Relaxed structures: Cc Cu2SnS3(010) on Cc Cu2GeS3(010)

1 cell of Cu2SnS3(010) on 1 of Cu2GeS3(010), with [100] along [100]; the film is strained by −2.6% and −3.5% in the plane and +3.0% along its normal. The learned potential PET-MAD placed the film on the substrate, for up to three pairs of terminations. DFT then relaxed up to 6 Å on each side of the interface, with the rest of the substrate held and the rest of the film rigid, and the same atoms of each slab alone.

The interface (32 Cu, 8 Ge, 48 S and 8 Sn atoms), relaxed in r2SCAN+rVV10:
96
Lattice="6.4006 0 0 2.0957 6.0674 0 0 0 57.6" pbc="T T F"
S 6.481 2.336 6.744
S 4.347 5.29 6.651
Ge 4.618 3.259 7.332
Cu 0.426 0.239 7.439
Cu 5.266 6.007 8.643
S 3.253 2.242 8.7
Cu 1.083 2.986 8.722
S 7.461 5.287 8.793
S 6.411 2.219 10.618
Cu 4.253 3.042 10.602
S 4.297 5.325 10.601
Ge 2.177 5.94 10.571
S 3.251 2.277 12.49
Ge 1.139 2.917 12.524
S 7.448 5.258 12.469
Cu 5.296 6.067 12.498
S 6.424 2.263 14.31
Cu 2.129 6.066 14.318
Cu 4.281 3.032 14.363
S 4.271 5.297 14.371
S 3.2 2.224 16.212
Cu 1.048 3.033 16.183
S 7.499 5.311 16.191
Ge 5.387 5.951 16.157
S 6.451 2.277 18.075
Ge 4.34 2.917 18.109
S 4.248 5.258 18.054
Cu 2.096 6.067 18.083
S 3.224 2.263 19.895
Cu 1.081 3.032 19.948
Cu 5.329 6.066 19.903
S 7.472 5.297 19.956
Ge 2.187 5.951 21.742
S 6.4 2.224 21.797
Cu 4.249 3.033 21.768
S 4.299 5.311 21.776
S 3.251 2.265 23.646
S 7.447 5.257 23.639
Ge 1.143 2.916 23.691
Cu 5.297 6.055 23.673
S 6.425 2.263 25.477
Cu 4.296 3.035 25.496
S 4.263 5.291 25.546
Cu 2.124 6.066 25.478
S 3.194 2.216 27.312
Cu 1.056 3.046 27.334
Ge 5.387 5.976 27.319
S 7.501 5.322 27.358
Cu 6.399 0.015 29.233
S 6.641 2.265 29.3
S 4.278 5.415 29.273
Sn 4.362 2.927 29.403
S 7.464 5.291 31.084
Cu 3.245 0.004 31.184
Cu 1.109 3.041 31.237
S 3.219 2.258 31.387
S 6.424 2.378 33.125
Sn 2.204 5.976 33.069
Cu 4.251 3.068 33.225
S 4.492 5.318 33.155
Cu 3.201 0.023 35.124
S 3.436 2.276 35.171
S 7.481 5.416 35.229
Sn 1.155 2.947 35.279
S 4.274 5.287 36.974
Cu 0.07 0.002 37.132
Cu 4.318 3.037 37.113
S 6.426 2.253 37.271
S 3.233 2.383 39.016
Sn 5.402 5.981 38.967
Cu 7.45 3.056 39.121
S 7.683 5.309 39.073
Cu 6.402 0.023 41.031
S 6.636 2.276 41.078
S 4.281 5.416 41.136
Sn 4.355 2.947 41.186
S 7.474 5.287 42.881
Cu 3.271 0.002 43.039
Cu 1.118 3.037 43.02
S 3.226 2.253 43.178
S 6.433 2.383 44.923
Sn 2.202 5.981 44.874
Cu 4.249 3.056 45.028
S 4.483 5.309 44.98
Cu 3.196 0.021 46.953
S 3.439 2.271 46.964
S 7.484 5.422 47.023
Sn 1.161 2.942 47.089
S 4.283 5.291 48.773
S 6.375 2.237 49.037
Cu 4.231 3.041 48.989
Cu 2.168 6.027 49.014
Cu 1.474 3.276 50.31
S 7.67 5.363 50.937
Sn 5.321 6.056 50.919
S 3.382 2.432 50.964

The strained slab of Cc Cu2SnS3(010) alone (16 Cu, 24 S and 8 Sn atoms), relaxed in r2SCAN+rVV10:
48
Lattice="6.4006 0 0 2.0957 6.0674 0 0 0 35.84" pbc="T T F"
S 6.663 2.342 7.01
S 4.441 5.525 6.997
Sn 4.369 3.107 7.165
Cu 0.425 0.259 7.709
S 7.412 5.28 8.949
Cu 3.174 0.044 9.003
Cu 1.12 3.002 8.977
S 3.249 2.291 9.205
Sn 2.196 5.975 10.905
S 6.436 2.381 10.954
S 4.485 5.32 11.011
Cu 4.259 3.071 11.065
Cu 3.195 0.025 12.968
S 3.429 2.278 13.015
Sn 1.148 2.95 13.123
S 7.474 5.419 13.073
S 4.268 5.29 14.818
Cu 0.064 0.005 14.976
Cu 4.312 3.039 14.957
S 6.42 2.256 15.115
Sn 5.396 5.984 16.811
S 3.226 2.386 16.86
S 7.677 5.312 16.917
Cu 7.443 3.059 16.965
Cu 6.395 0.025 18.875
S 6.629 2.278 18.922
Sn 4.348 2.95 19.03
S 4.274 5.419 18.98
S 7.468 5.29 20.725
Cu 3.264 0.005 20.883
Cu 1.111 3.039 20.864
S 3.219 2.256 21.022
Sn 2.196 5.984 22.718
S 6.427 2.386 22.767
S 4.476 5.312 22.824
Cu 4.243 3.059 22.872
Cu 3.19 0.024 24.797
S 3.432 2.274 24.807
Sn 1.154 2.945 24.933
S 7.478 5.425 24.866
S 4.276 5.293 26.617
Cu 4.225 3.043 26.833
S 6.368 2.239 26.881
Cu 2.162 6.029 26.858
Cu 1.468 3.278 28.154
S 3.376 2.434 28.808
S 7.663 5.365 28.78
Sn 5.315 6.059 28.763

The interface (32 Cu, 8 Ge, 48 S and 8 Sn atoms), relaxed in r2SCAN+rVV10:
96
Lattice="6.4006 0 0 2.0957 6.0674 0 0 0 60.48" pbc="T T F"
S 4.347 5.29 6.875
S 6.481 2.336 6.968
Ge 4.618 3.259 7.556
Cu 0.426 0.239 7.663
S 3.253 2.242 8.924
Cu 1.083 2.986 8.946
Cu 5.266 6.007 8.867
S 7.461 5.287 9.017
S 6.411 2.219 10.842
Cu 4.253 3.042 10.826
S 4.297 5.325 10.825
Ge 2.177 5.94 10.795
S 3.251 2.277 12.714
Ge 1.139 2.917 12.748
S 7.448 5.258 12.693
Cu 5.296 6.067 12.722
S 6.424 2.263 14.534
Cu 2.129 6.066 14.542
Cu 4.281 3.032 14.587
S 4.271 5.297 14.595
S 3.2 2.224 16.436
Cu 1.048 3.033 16.407
S 7.499 5.311 16.415
Ge 5.387 5.951 16.381
S 6.451 2.277 18.299
Ge 4.34 2.917 18.333
S 4.248 5.258 18.278
Cu 2.096 6.067 18.307
S 3.224 2.263 20.119
Cu 5.329 6.066 20.127
Cu 1.081 3.032 20.172
S 7.472 5.297 20.18
S 6.4 2.224 22.021
Cu 4.249 3.033 21.992
S 4.299 5.311 22
Ge 2.187 5.951 21.966
Cu 3.201 0.022 23.888
S 3.256 2.296 23.905
Ge 1.134 2.913 23.914
S 7.444 5.261 23.851
Cu 0.094 0.013 25.659
S 6.379 2.27 25.689
S 4.303 5.277 25.763
Cu 4.185 3.002 25.879
Cu 1.478 3.118 27.105
Ge 3.308 0.053 27.485
S 7.506 5.303 27.508
S 3.342 2.225 27.846
S 4.364 5.109 29.333
Cu 2.209 5.527 29.368
Sn 3.308 0.068 31.28
S 3.299 2.535 31.343
S 7.732 5.53 31.385
Cu 1.363 3.427 32
Cu 0.071 0.056 33.403
S 6.623 2.323 33.493
Sn 4.341 3.035 33.534
S 4.351 5.511 33.479
S 7.487 5.394 35.248
Cu 3.282 0.11 35.409
Cu 1.13 3.145 35.39
S 3.238 2.361 35.548
Sn 0.118 0.022 37.244
S 6.445 2.491 37.293
S 4.495 5.418 37.35
Cu 4.261 3.164 37.398
Cu 3.213 0.131 39.307
S 3.447 2.384 39.355
S 7.493 5.524 39.412
Sn 1.166 3.055 39.462
S 4.286 5.395 41.157
Cu 0.082 0.11 41.316
Cu 4.33 3.145 41.297
S 6.438 2.361 41.455
Sn 3.318 0.022 43.151
S 3.245 2.491 43.2
Cu 7.461 3.164 43.305
S 7.695 5.418 43.257
Cu 6.413 0.131 45.215
S 6.648 2.384 45.262
S 4.292 5.524 45.32
Sn 4.367 3.055 45.369
S 7.486 5.395 47.065
Cu 3.282 0.11 47.223
Cu 1.13 3.145 47.204
S 3.238 2.361 47.362
Sn 0.111 0.043 49.065
S 4.454 5.318 49.078
S 6.521 2.512 49.173
Cu 4.324 3.058 49.196
Cu 3.542 0.254 50.594
S 3.346 2.382 51.123
S 7.624 5.627 51.268
Sn 7.481 3.173 51.472
Cu 4.818 2.747 52.595
S 6.644 2.76 53.627

The strained slab of Cc Cu2SnS3(010) alone (16 Cu, 24 S and 8 Sn atoms), relaxed in r2SCAN+rVV10:
48
Lattice="6.4006 0 0 2.0957 6.0674 0 0 0 38.4" pbc="T T F"
S 4.466 5.77 6.862
Cu 2.651 5.745 7.915
Sn 3.176 0.112 9.031
S 3.342 2.576 9.243
S 7.55 5.404 9.37
Cu 1.359 3.294 9.937
S 4.356 5.53 11.327
Cu 2.145 6.04 11.306
S 6.594 2.242 11.427
Sn 4.351 3.059 11.437
S 7.46 5.365 13.157
Cu 3.271 0.1 13.294
Cu 1.118 3.134 13.275
S 3.226 2.35 13.433
Sn 0.106 0.011 15.129
S 6.433 2.481 15.178
S 4.483 5.407 15.235
Cu 4.249 3.154 15.283
Cu 3.201 0.12 17.192
S 3.436 2.373 17.24
Sn 1.155 3.044 17.347
S 7.481 5.514 17.297
S 4.274 5.384 19.043
Cu 0.07 0.1 19.201
Cu 4.318 3.134 19.182
S 6.426 2.35 19.34
Sn 3.307 0.011 21.036
S 3.233 2.481 21.085
S 7.683 5.407 21.142
Cu 7.45 3.154 21.19
Cu 6.402 0.12 23.099
S 6.636 2.373 23.147
S 4.281 5.514 23.204
Sn 4.355 3.044 23.255
S 7.474 5.384 24.95
Cu 3.271 0.1 25.108
Cu 1.118 3.134 25.089
S 3.226 2.35 25.247
Sn 0.099 0.032 26.95
S 4.442 5.308 26.963
S 6.509 2.501 27.058
Cu 4.312 3.048 27.081
Cu 3.531 0.243 28.479
S 3.334 2.372 29.008
S 7.612 5.617 29.153
Sn 7.469 3.162 29.357
Cu 4.807 2.736 30.48
S 6.633 2.749 31.512
